Relaxed crystal structures

CuAl3P2Se2 (P-4m2), relaxed in HSE06:
{"group": "P-4m2", "cell": {"a": 3.892, "c": 11.189}, "sites": [["Cu", "1a", 0, 0, 0], ["Al", "1d", 0, 0, 0.5], ["Al", "2f", 0.5, 0.5, 0.2575], ["P", "2g", 0, 0.5, 0.3783], ["Se", "2g", 0, 0.5, 0.8701]]}

Mg3Al2Se6 (R3), relaxed in HSE06:
{"group": "R3", "cell": {"a": 7.175, "c": 19.7}, "sites": [["Mg", "9b", 0.0056, 0.3141, 0], ["Al", "3a", 0, 0, 0.1689], ["Al", "3a", 0, 0, 0.5055], ["Se", "3a", 0, 0, 0.2909], ["Se", "3a", 0, 0, 0.6283], ["Se", "3a", 0, 0, 0.9466], ["Se", "9b", 0.0328, 0.335, 0.1317]]}

Mg3Al2Se6 (R-3m), relaxed in HSE06:
{"group": "R-3m", "cell": {"a": 3.883, "c": 59.704}, "sites": [["Mg", "3a", 0, 0, 0], ["Mg", "6c", 0, 0, 0.7196], ["Al", "6c", 0, 0, 0.115], ["Se", "6c", 0, 0, 0.3597], ["Se", "6c", 0, 0, 0.0767], ["Se", "6c", 0, 0, 0.7993]]}

CdAlSbSe (R3m), relaxed in HSE06:
{"group": "R3m", "cell": {"a": 4.351, "c": 21.243}, "sites": [["Cd", "3a", 0, 0, 0], ["Al", "3a", 0, 0, 0.4949], ["Sb", "3a", 0, 0, 0.8689], ["Se", "3a", 0, 0, 0.3805]]}

CdAlSbSe (R3m), relaxed in HSE06:
{"group": "R3m", "cell": {"a": 4.353, "c": 42.625}, "sites": [["Cd", "3a", 0, 0, 0], ["Cd", "3a", 0, 0, 0.7508], ["Al", "3a", 0, 0, 0.4972], ["Al", "3a", 0, 0, 0.2474], ["Sb", "3a", 0, 0, 0.1841], ["Sb", "3a", 0, 0, 0.9344], ["Se", "3a", 0, 0, 0.6899], ["Se", "3a", 0, 0, 0.4399]]}
